Relaxed structures: amorphous SiO2/HfO2 with an oxide layer of 50% Bi and 50% Ce

Each slab has the added oxide between SiO2 below and HfO2 above. Learned potentials melted, quenched and relaxed it. DFT then relaxed only its middle, for up to 12 steps.

A slab (Bi4Ce4Hf24O110Si24), relaxed in r2SCAN:
166
Lattice="10.5 0 0 0 10.5 0 0 0 30" pbc="T T F"
O 7.008 1.477 5.438
O 7.602 4.289 5.471
O 7.91 9.407 5.523
O 3.692 1.853 5.638
O 3.615 4.779 5.738
O 8.846 6.849 5.696
O 2.352 7.379 5.813
O 5.194 10.15 5.842
O 0.074 8.82 6.046
O 2.514 9.981 6.14
Si 6.789 10.482 6.082
Si 7.038 2.917 6.207
Si 9.007 8.393 6.249
Si 7.943 5.652 6.343
Si 3.836 0.393 6.392
Si 3.943 3.288 6.392
Si 1.629 8.667 6.534
Si 2.973 6.073 6.561
O 5.534 3.272 6.748
O 6.534 6.389 6.655
O 1.665 5.462 7.312
O 8.116 2.613 7.373
O 2.869 3.189 7.622
O 4.109 6.675 7.567
O 8.678 5.124 7.707
O 6.96 10.434 7.703
O 8.649 8.45 7.847
O 0.127 3.354 7.926
O 3.984 0.674 7.997
Si 5.672 6.67 7.986
Si 1.584 4.051 8.09
Si 9.042 3.619 8.221
O 1.655 8.47 8.16
Si 7.398 9.168 8.623
O 6.181 8.06 8.682
O 5.913 5.393 8.954
Si 4.076 0.528 9.61
O 1.892 4.15 9.675
Si 1.853 8.985 9.686
O 8.746 3.394 9.77
O 2.538 10.467 9.968
O 7.883 9.328 10.13
O 4.355 2.007 10.233
O 5.117 9.986 10.236
O 0.358 6.12 10.291
O 2.761 7.899 10.446
O 0.424 9.171 10.422
Si 5.971 5.694 10.596
Ce 9.323 7.449 10.832
Si 1.317 4.971 10.924
O 7.352 6.456 10.92
O 6.896 1.937 11.018
Si 8.41 2.527 11.115
O 5.587 4.258 11.191
O 9.435 1.323 11.343
Si 5.44 2.644 11.278
O 4.905 6.818 11.275
O 2.567 5.611 11.742
Si 3.318 7.028 11.679
O 0.546 3.976 11.93
Ce 6.288 8.941 11.876
Bi 0.64 0.241 12.066
O 8.451 3.63 12.303
O 8.744 8.696 12.432
O 4.949 2.35 12.794
Si 9.788 4.313 12.932
O 9.61 5.943 12.854
O 5.059 10.239 13.046
O 3.164 7.806 13.098
O 2.615 1.124 13.154
O 0.706 8.679 13.259
Si 4.214 1.071 13.47
O 6.755 7.842 13.776
Si 1.994 8.206 14.204
O 10.08 3.57 14.315
Bi 9.441 7.625 14.259
O 1.307 6.932 14.96
O 4.361 1.258 15.083
O 2.253 9.394 15.231
Si 6.397 7.94 15.367
Bi 2.317 2.342 15.545
O 4.813 7.962 15.62
O 0.367 1.502 15.885
O 6.931 9.46 15.875
O 9.591 9.547 16.086
Hf 9.45 3.031 16.175
O 7.292 6.854 16.187
O 8.068 1.352 16.259
O 9.723 5.147 16.261
Ce 4.288 9.89 16.495
Si 8.202 10.24 16.567
O 7.61 3.727 16.942
O 2.542 0.857 17.044
Hf 0.935 10.133 16.957
O 2.459 4.322 17.128
Ce 1.03 6.04 17.064
Hf 8.064 5.637 17.56
O 1.755 8.297 17.552
O 5.376 0.71 17.915
Hf 6.909 2.043 18.048
O 10.165 3.291 18.031
O 8.03 10.322 18.166
O 4.519 8.833 18.305
O 9.7 6.675 18.378
O 0.233 10.358 18.748
O 5.405 3.274 18.763
O 4.176 6.324 19.04
Bi 3.396 4.281 19.127
O 7.098 6.135 19.186
O 1.63 6.124 19.252
Hf 2.839 7.974 19.29
O 7.886 3.112 19.566
O 2.906 10.201 19.595
Hf 4.981 10.279 19.822
O 6.731 1.034 20.024
Hf 9.98 3.015 19.984
O 1.228 2.083 20.234
O 6.541 8.874 20.217
Hf 8.186 10.028 20.175
Hf 5.686 6.817 20.335
Hf 10.448 6.827 20.254
Hf 1.221 0.119 20.475
O 1.276 8.378 20.522
Hf 6.098 3.005 20.692
O 9.39 1.162 20.806
O 9.861 4.917 20.772
O 4.224 8.335 20.825
O 9.246 8.417 20.794
O 4.519 1.602 20.853
O 5.159 4.863 20.93
O 2.674 3.184 22.433
O 7.923 3.174 22.434
O 2.673 6.692 22.436
O 7.923 6.676 22.437
O 2.673 10.19 22.44
O 7.923 10.173 22.439
O 5.202 3.181 22.629
O 10.452 3.181 22.635
O 5.202 6.684 22.631
O 10.45 6.686 22.636
O 5.202 10.181 22.632
O 10.452 10.183 22.635
Hf 4.087 1.432 22.918
Hf 9.338 1.43 22.921
Hf 4.09 4.933 22.915
Hf 9.34 4.93 22.92
Hf 4.086 8.433 22.922
Hf 9.336 8.433 22.924
Hf 1.428 3.183 24.021
Hf 6.675 3.176 24.019
Hf 1.425 6.686 24.023
Hf 6.673 6.676 24.022
Hf 1.423 10.186 24.026
Hf 6.672 10.176 24.023
O 2.721 1.439 24.395
O 5.526 1.429 24.446
O 7.967 1.425 24.392
O 0.283 4.935 24.446
O 2.724 4.936 24.387
O 5.53 4.93 24.443
O 7.972 4.92 24.392
O 2.718 8.437 24.396
O 5.525 8.429 24.45
O 7.967 8.421 24.398
O 0.277 1.435 24.451
O 0.276 8.438 24.452

A slab (Bi4Ce4Hf24O110Si24), relaxed in r2SCAN:
166
Lattice="10.5 0 0 0 10.5 0 0 0 30" pbc="T T F"
O 0.666 5.363 5.371
O 9.705 2.914 5.453
O 2.442 7.147 5.741
O 4.953 0.424 5.812
O 10.183 0.298 5.88
O 7.594 1.298 5.891
O 0.193 8.203 5.978
O 2.316 9.972 5.978
Si 9.18 1.547 6.23
Si 10.303 4.247 6.187
O 4.221 5.457 6.22
Si 0.956 6.766 6.195
O 5.508 2.968 6.347
O 4.506 8.368 6.44
Si 0.749 9.684 6.443
Si 6.073 1.426 6.494
O 6.653 5.391 6.485
Si 3.874 9.891 6.515
O 9.153 5.271 6.646
Si 3.725 6.947 6.677
Si 5.353 4.503 6.864
O 0.578 3.699 7.508
Si 7.882 5.614 7.49
O 9.308 1.839 7.828
O 0.909 6.389 7.794
O 6.154 0.969 8.06
O 7.91 7.113 8.141
O 0.769 9.697 8.077
O 3.804 10.355 8.079
O 3.369 6.848 8.273
O 5.13 4.514 8.485
Si 10.492 2.656 8.604
O 7.689 4.542 8.711
Si 4.909 0.551 9.028
O 1.204 1.643 8.982
Si 2.011 6.292 8.979
O 4.158 2.156 9.309
O 2.574 4.658 9.27
Si 1.235 0.052 9.454
Si 3.931 3.766 9.486
Si 7.635 7.187 9.755
O 10.126 3.484 9.937
Si 6.472 4.507 9.928
O 7.033 8.61 10.2
O 2.521 10.083 10.213
O 6.553 6.098 10.31
O 5.432 0.081 10.447
O 1.52 6.852 10.374
O 9.044 6.854 10.495
O 0.031 0.067 10.642
O 4.82 4.273 10.753
O 7.073 3.331 10.886
Si 5.954 9.253 11.213
Si 10.423 3.68 11.499
O 4.681 8.319 11.535
O 1.296 4.591 11.833
Si 1.484 6.231 11.862
Si 9.149 6.262 11.992
O 9.244 4.641 12.071
Si 0.041 0.601 12.156
O 0.04 2.252 12.248
Bi 5.758 2.657 12.417
O 0.111 6.767 12.582
O 6.643 9.758 12.587
O 2.77 6.742 12.669
O 7.966 6.84 12.891
Si 3.979 7.834 12.915
O 9.229 10.464 12.871
O 1.274 0.154 13.136
Si 7.735 0.102 13.468
O 7.29 1.636 13.568
O 3.41 9.159 13.734
O 5.982 4.205 13.778
O 5.107 7.163 13.796
Hf 6.667 5.967 14.153
Si 1.93 9.689 14.241
O 1.118 8.347 14.615
O 7.729 9.876 14.943
O 8.504 5.158 15.036
Bi 1.24 4.659 15.073
Bi 9.614 7.597 15.083
O 4.296 1.164 15.538
O 2.08 10.35 15.741
O 2.999 5.214 15.958
O 6.541 6.704 15.972
Ce 5.331 9.93 15.963
O 0.483 6.31 16.099
Bi 7.898 3.664 16.324
O 1.519 3.117 16.705
O 9.868 8.946 16.693
O 4.168 8.015 16.78
Hf 8.533 10.484 16.839
O 6.628 0.666 16.944
O 9.46 1.718 16.886
Hf 2.891 1.395 16.952
Ce 1.857 8.193 17.083
Hf 5.681 6.94 17.677
Hf 2.776 4.632 17.849
O 9.299 4.309 17.887
O 6.657 4.778 17.87
O 6.895 8.522 17.904
O 3.944 2.894 17.968
O 3.941 10.461 17.958
O 2.001 6.459 18.346
O 1.425 1.051 18.42
Hf 0.065 2.702 18.381
O 4.459 5.371 18.776
O 8.419 10.277 18.817
O 1.058 8.779 18.961
Hf 5.592 3.347 19.104
O 1.33 4.085 19.147
O 7.606 2.959 19.308
O 9.241 6.846 19.376
Hf 8.132 5.094 19.497
O 4.451 8.033 19.537
Hf 7.955 8.426 19.69
O 6.702 6.714 19.762
Hf 4.546 10.06 19.813
O 5.56 1.433 19.863
O 10.038 1.616 20.021
Hf 0.844 10.409 20.031
Ce 0.806 6.18 20.188
Ce 7.865 1.169 20.402
Hf 4.659 6.352 20.59
O 6.01 4.499 20.708
O 9.656 4.608 20.717
O 6.442 9.556 20.69
O 2.755 10.084 20.722
O 9.614 9.47 20.775
O 2.804 5.648 20.869
O 0.972 2.771 22.371
O 4.475 2.769 22.366
O 7.973 2.773 22.366
O 0.981 8.022 22.353
O 4.475 8.02 22.364
O 7.974 8.022 22.357
O 0.978 0.051 22.55
O 4.479 0.047 22.563
O 7.976 0.05 22.557
O 0.98 5.296 22.555
O 4.478 5.296 22.556
O 7.978 5.3 22.554
Hf 2.728 4.181 22.85
Hf 6.228 4.183 22.845
Hf 2.727 9.434 22.842
Hf 6.228 9.434 22.847
Hf 9.727 9.437 22.836
Hf 9.726 4.185 22.851
Hf 7.978 1.521 23.95
Hf 0.98 6.773 23.939
Hf 4.479 6.767 23.947
Hf 7.979 6.772 23.942
Hf 0.977 1.516 23.951
Hf 4.478 1.519 23.952
O 2.727 2.813 24.326
O 6.225 2.814 24.321
O 9.721 2.817 24.328
O 2.722 8.065 24.317
O 6.231 8.062 24.319
O 9.729 8.068 24.307
O 2.724 0.371 24.37
O 6.23 0.371 24.378
O 9.73 0.373 24.367
O 2.73 5.623 24.371
O 6.229 5.621 24.37
O 9.729 5.628 24.369

A slab (Bi4Ce4Hf24O110Si24), relaxed in r2SCAN:
166
Lattice="10.5 0 0 0 10.5 0 0 0 30" pbc="T T F"
O 6.724 8.22 5.237
O 9.567 7.525 5.258
O 1.742 6.793 5.714
O 4.538 7.1 5.758
Si 8.147 7.855 6.026
Si 0.199 6.823 6.236
Si 5.357 8.448 6.175
O 7.968 3.675 6.407
O 10.166 5.298 6.486
Si 3.17 6.574 6.486
O 4.016 9.436 6.517
O 6.979 1.038 6.699
O 5.403 3.307 6.687
O 3.407 5.007 6.738
O 8.493 9.266 6.808
O 7.877 6.436 6.871
Si 6.842 2.643 7.035
Si 8.683 5.002 7.092
O 6.141 8.973 7.532
Si 7.304 10.127 7.52
O 0.11 7.643 7.638
Si 4.506 4.257 7.653
O 3.148 7.397 7.891
Si 3.329 9.028 7.965
O 1.824 9.548 8.215
O 6.963 2.756 8.645
O 5.345 5.358 8.567
O 3.683 3.305 8.664
O 8.854 4.557 8.665
Si 0.592 8.653 8.802
O 7.638 0.006 9.046
O 9.391 1.949 9.292
O 4.172 9.455 9.281
O 10.077 9.801 9.285
Si 8.331 3.179 9.39
Si 9.072 0.421 9.732
O 0.923 7.787 10.138
Si 5.232 5.726 10.2
Ce 2.303 3.572 10.335
O 5.113 7.301 10.498
O 3.877 5.045 10.833
O 7.949 3.199 10.927
O 6.547 5.302 11.095
Ce 5.301 9.313 11.052
O 9.237 0.429 11.296
O 3.046 1.929 11.315
O 0.526 3.609 11.638
O 7.314 8.897 11.568
Si 0.769 7.857 11.771
Si 7.419 4.282 12.006
O 9.69 7.804 12.193
O 1.378 9.271 12.32
O 1.562 6.601 12.428
O 7.097 1.067 12.571
Si 8.693 0.809 12.745
O 8.81 4.698 12.716
Si 8.334 8.503 12.778
O 3.953 9.329 12.805
Si 3.272 2.107 12.917
Si 10.078 3.649 12.99
O 6.445 3.586 13.099
O 4.753 1.617 13.308
O 9.466 2.113 13.296
O 2.988 3.654 13.315
Bi 3.362 5.765 13.28
Si 2.499 9.805 13.403
O 2.338 0.96 13.616
Si 6.287 2.025 13.631
O 8.825 9.903 13.569
O 7.497 7.612 13.806
O 0.357 4.101 14.321
O 2.186 9.292 14.888
O 6.777 1.802 15.131
O 5.07 6.379 15.203
Bi 0.695 7.605 15.208
Bi 6 8.284 15.183
O 2.505 6.251 15.327
O 9.669 5.91 15.519
O 8.601 3.565 15.721
Si 10.129 4.195 15.877
Bi 6.556 3.95 16.245
O 0.274 2.637 16.369
Si 3.837 6.364 16.381
Ce 1.808 1.016 16.451
O 7.497 7.844 16.609
O 10.45 10.442 16.755
Ce 8.62 1.424 16.946
O 3.467 0.12 17.006
O 3.989 7.825 17.012
O 0.243 7.87 17.218
O 7.195 10.268 17.172
O 3.891 5.064 17.323
Hf 9.069 6.595 17.334
O 10.436 4.837 17.438
O 7.451 5.367 17.544
O 7.186 2.818 17.926
Si 7.292 8.882 17.962
Hf 4.059 9.29 18.537
O 5.984 8.268 18.7
O 8.707 8.494 18.694
Hf 0.207 9.652 18.719
O 1.504 0.89 18.76
O 9.202 0.703 18.96
O 2.085 8.906 19.016
O 5.201 0.279 19.093
O 2.011 6.08 19.13
O 9.101 6.03 19.283
Hf 3.669 4.733 19.427
Hf 7.465 4.514 19.498
Hf 0.352 4.825 19.475
O 5.574 5.435 19.463
O 9.364 3.488 19.841
O 4.162 2.87 19.877
O 1.795 3.574 19.968
O 3.978 8.261 20.405
Hf 2.062 1.672 20.55
O 0.151 8.499 20.503
Hf 5.476 1.475 20.585
O 6.999 2.911 20.563
Hf 2.047 7.44 20.6
Hf 8.823 1.701 20.689
Hf 5.662 7.159 20.666
Hf 8.934 7.431 20.787
O 7.226 8.305 20.996
O 0.254 0.915 21.15
O 3.657 5.849 21.144
O 7.273 0.53 21.195
O 3.644 0.627 21.207
O 7.407 5.774 21.156
O 0.315 5.962 21.168
O 1.998 1.815 22.809
O 5.509 1.816 22.806
O 9.002 1.822 22.806
O 2.006 7.064 22.801
O 5.501 7.067 22.804
O 9.001 7.069 22.801
O 2.003 4.535 22.997
O 5.502 4.537 22.994
O 9.002 4.542 23.001
O 2.001 9.787 22.998
O 5.502 9.789 23.003
O 9.001 9.792 22.997
Hf 0.251 0.407 23.29
Hf 3.751 0.401 23.289
Hf 7.252 0.407 23.291
Hf 0.254 5.654 23.284
Hf 3.752 5.653 23.284
Hf 7.251 5.656 23.284
Hf 2.001 3.068 24.392
Hf 5.503 3.07 24.388
Hf 9.002 3.069 24.393
Hf 2.001 8.315 24.387
Hf 5.501 8.316 24.39
Hf 9.001 8.319 24.386
O 0.249 1.774 24.767
O 3.754 1.773 24.759
O 7.256 1.775 24.766
O 0.253 4.217 24.816
O 3.753 4.215 24.814
O 7.249 4.218 24.813
O 0.254 7.023 24.755
O 3.752 7.02 24.759
O 7.251 7.024 24.758
O 0.25 9.464 24.814
O 3.748 9.463 24.817
O 7.252 9.465 24.816

A slab (Bi4Ce4Hf24O110Si24), relaxed in r2SCAN:
166
Lattice="10.5 0 0 0 10.5 0 0 0 30" pbc="T T F"
O 8.241 4.316 5.354
O 5.349 4.508 5.486
O 0.232 5.026 5.473
O 10.277 2.437 5.875
O 2.716 5.594 5.887
O 0.695 7.567 5.943
Si 9.689 3.949 6.059
O 0.072 10.287 6.122
Si 6.854 4.629 6.168
O 8.18 1.117 6.315
Si 1.188 6.043 6.29
O 2.595 9.152 6.302
Si 3.985 4.705 6.412
O 5.634 1.477 6.535
Si 0.996 9.025 6.61
Si 9.772 1.103 6.673
O 3.477 3.138 6.65
O 6.851 6.189 6.678
O 5.046 8.304 7.115
Si 7.044 1.832 7.23
Si 4.295 1.884 7.347
O 6.988 3.467 7.32
Si 3.743 9.258 7.451
Si 5.669 6.847 7.617
O 3.729 0.395 7.665
O 9.613 4.097 7.686
O 4.532 5.652 7.662
O 0.929 5.877 7.901
O 0.747 9.041 8.22
O 9.845 1.242 8.325
O 7.288 1.22 8.726
O 4.702 2.615 8.732
Si 10.188 5.199 8.725
O 3.22 8.6 8.844
O 8.946 6.193 9.009
O 6.398 7.083 9.042
Si 1.816 9.262 9.467
O 1.49 0.392 9.618
Si 0.059 1.109 9.744
Si 7.613 6.42 9.9
O 0.362 4.903 10.149
O 2.686 3.453 10.151
Si 7.691 0.893 10.251
Si 4.08 2.606 10.261
O 0.231 2.513 10.459
O 9.278 0.469 10.591
O 7.263 4.981 10.6
Si 1.259 3.699 10.829
O 6.898 10.081 10.796
O 3.936 1.175 10.948
O 1.821 8.849 11.008
O 7.428 2.268 11.084
O 5.109 3.568 11.099
O 7.828 7.52 11.076
Si 6.678 3.674 11.407
Si 7.29 8.874 11.825
Bi 2.927 10.254 12.323
O 1.313 4.094 12.377
O 1.341 1.092 12.457
O 6.077 8.478 12.849
O 8.425 9.37 12.871
O 6.887 4.006 12.996
Bi 10.089 5.117 12.964
O 0.504 6.957 12.995
Ce 10.073 0.455 13.303
Bi 5.918 6.292 13.394
O 9.132 2.307 13.822
O 1.108 9.414 13.834
Si 1.062 7.838 14.218
O 7.674 6.865 14.316
O 6.387 0.316 14.465
O 2.62 7.432 14.558
Bi 7.336 2.708 14.736
Hf 7.447 8.91 14.78
O 0.232 4.887 14.941
O 3.666 0.209 15.132
O 5.001 6.332 15.29
O 9.016 10.156 15.282
O 0.1 7.723 15.533
Si 5.225 0.008 15.559
O 1.829 2.764 15.749
Si 3.452 6.651 15.714
Si 1.407 4.313 15.92
O 8.043 4.377 15.854
O 2.754 5.2 15.897
O 5.695 8.982 15.934
Ce 9.093 5.961 16.563
O 8.069 8.055 16.618
Hf 9.86 9.207 16.847
O 5.302 0.999 16.857
Ce 2.757 1.218 16.908
O 3.612 7.537 17.062
O 0.832 0.061 17.319
O 0.647 4.617 17.318
Ce 5.573 7.579 17.956
O 10.299 7.581 18.01
O 6.727 5.733 18.425
O 3.607 10.274 18.554
O 1.553 2.27 18.707
O 4.166 2.55 18.728
O 9.221 5.395 18.748
O 9.119 9.897 18.668
O 6.747 2.504 18.759
O 4.19 5.644 18.767
O 6.333 9.491 18.77
Hf 5.512 0.833 18.953
O 9.569 2.386 18.971
Hf 5.557 4.159 19.136
Hf 0.253 4.071 19.204
Hf 0.238 0.677 19.264
Si 0.302 7.634 19.522
O 1.228 6.338 19.735
O 1.141 9.014 19.726
Hf 2.899 2.405 20.343
Hf 8.047 5.895 20.287
O 7.037 7.619 20.305
Hf 7.915 9.459 20.259
Hf 2.986 9.597 20.348
Hf 8.1 2.432 20.367
Hf 3.056 5.832 20.362
O 6.938 0.716 20.516
O 1.819 4.098 20.496
O 6.938 4.226 20.619
O 1.732 0.738 20.68
O 9.597 7.643 20.657
O 3.854 7.741 20.659
O 4.319 0.726 20.793
O 4.316 4.132 20.836
O 9.442 0.65 20.872
O 9.496 4.154 20.882
O 3.086 2.438 22.477
O 8.336 2.432 22.477
O 3.085 5.933 22.476
O 8.335 5.936 22.476
O 3.084 9.432 22.475
O 8.334 9.434 22.477
O 0.366 2.433 22.673
O 5.614 2.433 22.674
O 0.363 5.929 22.673
O 5.614 5.935 22.672
O 0.361 9.432 22.673
O 5.615 9.434 22.673
Hf 4.502 0.683 22.957
Hf 9.751 0.683 22.959
Hf 4.5 4.184 22.96
Hf 9.75 4.181 22.96
Hf 4.5 7.685 22.959
Hf 9.749 7.681 22.959
Hf 1.838 2.433 24.063
Hf 7.088 2.433 24.063
Hf 1.837 5.93 24.063
Hf 7.086 5.934 24.062
Hf 1.837 9.431 24.06
Hf 7.088 9.433 24.064
O 3.134 0.685 24.428
O 8.385 0.686 24.434
O 3.134 4.186 24.435
O 8.382 4.184 24.431
O 3.135 7.683 24.433
O 8.385 7.683 24.435
O 0.693 0.683 24.486
O 5.942 0.683 24.488
O 0.691 4.181 24.489
O 5.941 4.185 24.487
O 0.693 7.681 24.483
O 5.943 7.686 24.486

A slab (Bi4Ce4Hf24O110Si24), relaxed in r2SCAN:
166
Lattice="10.5 0 0 0 10.5 0 0 0 30" pbc="T T F"
O 6.974 1.133 5.41
O 1.548 0.157 5.634
O 4.211 0.313 5.59
O 9.504 0.503 5.6
O 8.792 3.213 5.599
Si 8.408 1.641 5.998
O 10.424 8.464 6.128
O 9.564 5.928 6.248
Si 5.689 0.572 6.26
Si 2.854 0.858 6.306
Si 0.152 10.073 6.293
O 3.076 2.492 6.381
Si 8.686 4.574 6.545
O 7.142 5.053 6.526
O 6.045 9.573 6.755
Si 9.586 7.378 7.025
O 4.683 4.481 7.143
O 8.088 7.968 7.124
O 5.433 1.809 7.297
Si 4.251 2.934 7.443
O 8.391 1.663 7.633
Si 5.97 5.375 7.59
O 5.741 6.997 7.669
Si 6.633 8.383 7.667
O 2.651 0.529 7.916
O 0.215 10.229 7.929
O 0.504 2.255 7.971
O 9.149 4.119 8.039
Si 9.465 2.589 8.435
Si 1.196 0.878 8.55
O 10.138 7.206 8.558
O 3.826 2.789 8.982
O 6.43 4.784 9.026
O 6.766 9.087 9.11
O 4.018 9.168 9.621
O 1.622 0.269 10.018
O 9.567 2.436 10.035
Si 0.028 7.879 9.992
O 1.61 8.191 10.042
Si 5.526 9.591 10.07
O 5.425 0.685 10.324
Si 3.081 3.286 10.353
O 9.662 9.194 10.429
Si 2.568 9.456 10.393
Si 6.81 4.446 10.544
O 1.589 2.69 10.551
O 3.175 4.939 10.575
O 6.743 2.881 10.805
O 7.88 0.598 10.909
O 8.299 4.956 10.87
O 10.201 6.766 11.125
Si 6.52 1.387 11.317
Si 0.143 2.308 11.258
O 5.731 5.144 11.542
O 5.939 8.996 11.537
Si 9.108 10.267 11.512
O 3.994 3.06 11.725
Si 8.913 6.106 11.819
O 10.28 0.841 11.919
Si 4.195 4.719 11.871
O 2.969 9.578 11.945
O 7.689 7.12 12.047
O 0.018 3.396 12.418
Si 7.08 8.479 12.626
O 8.401 9.468 12.771
O 6.09 1.17 12.868
O 3.897 5.422 13.287
O 9.338 5.534 13.263
Ce 4.416 9.921 13.499
Si 9.67 3.988 13.673
O 8.319 3.134 13.895
O 6.098 8.318 13.879
O 3.407 0.641 14.739
Bi 5.519 5.71 14.741
Ce 6.793 2.083 15.035
O 0.078 4.036 15.001
Bi 2.126 6.785 14.959
O 2.975 8.677 14.979
O 5.385 3.663 15.145
O 6.434 0.02 15.508
O 3.871 6.079 16.031
Bi 3.063 3.154 16.377
O 8.231 5.08 16.457
Hf 3.166 10.111 16.534
O 0.883 7.24 16.596
Bi 10.021 9.096 16.552
O 8.311 2.162 16.667
O 7.613 8.454 16.68
O 4.296 1.402 16.841
Hf 9.679 3.719 16.775
Si 6.395 9.525 16.807
O 1.208 10.364 16.841
O 4.857 8.972 16.91
O 1.089 2.616 17.029
Ce 7.979 6.451 18.077
O 6.09 5.288 18.233
O 6.529 10.493 18.182
O 10.119 5.203 18.251
O 9.642 0.142 18.357
O 2.599 5.514 18.448
O 3.278 3.048 18.47
Ce 4.448 6.751 18.495
O 9.85 8.042 18.454
O 2.615 8.209 18.48
O 2.842 0.396 18.631
Hf 0.902 1.276 18.636
O 6.324 2.619 18.658
O 9.708 2.688 18.684
Hf 8.028 1.481 18.841
Hf 1.041 6.741 18.803
O 6.324 7.808 18.75
Hf 4.63 1.503 18.922
Hf 6.26 4.145 20.045
O 8.066 5.175 19.978
Hf 9.833 4.122 20.137
Hf 2.771 4.189 20.107
Hf 6.361 9.218 20.145
Hf 9.695 9.307 20.125
Hf 2.796 9.387 20.12
O 0.943 10.443 20.225
O 4.698 10.464 20.221
O 7.992 0.029 20.291
O 4.523 5.247 20.259
O 1.145 2.69 20.352
O 0.997 5.302 20.386
O 1.017 7.941 20.52
O 4.442 8.004 20.526
O 4.533 2.715 20.586
O 8.051 2.706 20.563
O 8.115 8.003 20.588
O 2.788 3.859 22.211
O 6.299 3.857 22.214
O 9.796 3.859 22.214
O 2.792 9.107 22.206
O 6.3 9.107 22.208
O 9.794 9.107 22.207
O 2.79 1.33 22.406
O 6.296 1.329 22.403
O 9.792 1.331 22.409
O 2.794 6.579 22.407
O 6.292 6.577 22.402
O 9.791 6.578 22.407
Hf 1.042 2.446 22.698
Hf 4.543 2.443 22.69
Hf 8.044 2.447 22.695
Hf 1.042 7.693 22.688
Hf 4.544 7.694 22.691
Hf 8.043 7.695 22.689
Hf 2.791 5.107 23.798
Hf 6.293 5.11 23.797
Hf 9.792 5.108 23.8
Hf 2.792 10.354 23.793
Hf 6.295 10.358 23.793
Hf 9.792 10.355 23.794
O 1.042 1.001 24.224
O 4.543 1.003 24.216
O 8.042 1.005 24.223
O 1.044 3.811 24.174
O 4.54 3.812 24.162
O 8.047 3.813 24.172
O 1.041 6.255 24.221
O 4.544 6.255 24.224
O 8.039 6.256 24.221
O 1.045 9.058 24.163
O 4.544 9.062 24.162
O 8.046 9.061 24.164
